Relaxed crystal structures

KGe (C2/c), relaxed in r2SCAN:
{"group": "C2/c", "cell": {"a": 13.459, "b": 6.957, "c": 12.427, "beta": 116.62}, "sites": [["K", "8f", 0.3591, 0.6606, 0.3539], ["K", "8f", 0.6408, 0.9194, 0.4633], ["Ge", "8f", 0.4324, 0.1836, 0.2998], ["Ge", "8f", 0.5858, 0.4369, 0.354]]}

CsGe (C2/c), relaxed in r2SCAN:
{"group": "C2/c", "cell": {"a": 14.695, "b": 7.406, "c": 13.436, "beta": 116.33}, "sites": [["Cs", "8f", 0.3575, 0.6565, 0.3499], ["Cs", "8f", 0.6416, 0.9197, 0.4681], ["Ge", "8f", 0.4354, 0.1816, 0.2923], ["Ge", "8f", 0.5762, 0.4201, 0.3482]]}

Cs4Ge9 (I4mm), relaxed in r2SCAN:
{"group": "I4mm", "cell": {"a": 10.332, "c": 9.006}, "sites": [["Cs", "8d", 0.2955, 0, 0.5], ["Ge", "2a", 0, 0, 0.2615], ["Ge", "8d", 0.1944, 0, 0.0846], ["Ge", "8c", 0.1272, 0.1272, 0.8505]]}

Cs3LiGe4 (Cmcm), relaxed in r2SCAN:
{"group": "Cmcm", "cell": {"a": 12.073, "b": 12.681, "c": 7.921}, "sites": [["Li", "4a", 0, 0, 0], ["Cs", "8g", 0.2904, 0.3342, 0.25], ["Cs", "4c", 0, 0.5523, 0.25], ["Ge", "8f", 0, 0.2471, 0.0896], ["Ge", "8g", 0.1096, 0.1068, 0.25]]}

Rb4Ge9 (I4mm), relaxed in r2SCAN:
{"group": "I4mm", "cell": {"a": 10.011, "c": 8.752}, "sites": [["Rb", "8d", 0.2948, 0, 0.5], ["Ge", "2a", 0, 0, 0.2684], ["Ge", "8d", 0.2006, 0, 0.0864], ["Ge", "8c", 0.1314, 0.1314, 0.8456]]}

Cs4Ge5Si4 (I4mm), relaxed in r2SCAN:
{"group": "I4mm", "cell": {"a": 10.305, "c": 8.925}, "sites": [["Cs", "8d", 0.2956, 0, 0.5], ["Ge", "2a", 0, 0, 0.2599], ["Ge", "8d", 0.194, 0, 0.0798], ["Si", "8c", 0.1198, 0.1198, 0.8506]]}

Cs2Ge5 (P63/mmc), relaxed in r2SCAN:
{"group": "P6_3/mmc", "cell": {"a": 7.346, "c": 11.598}, "sites": [["Cs", "2a", 0, 0, 0], ["Cs", "2d", "1/3", "2/3", 0.75], ["Ge", "6h", 0.2119, 0.4238, 0.25], ["Ge", "4f", "1/3", "2/3", 0.0795]]}
